Relaxed structures: bilayer HfSe3

The layers stand free in vacuum.

One layer alone (2 Hf and 6 Se atoms), relaxed in r2SCAN+rVV10:
8
Lattice="3.7252 0 0 0 5.4097 0 0 0 30.24" pbc="T T F"
Se 2.794 1.162 16.736
Se 2.794 3.519 16.735
Hf 0.931 2.341 18.349
Se 0.931 5.045 19.32
Se 2.794 2.34 20.313
Hf 2.794 5.044 21.285
Se 0.931 0.814 22.898
Se 0.931 3.866 22.899
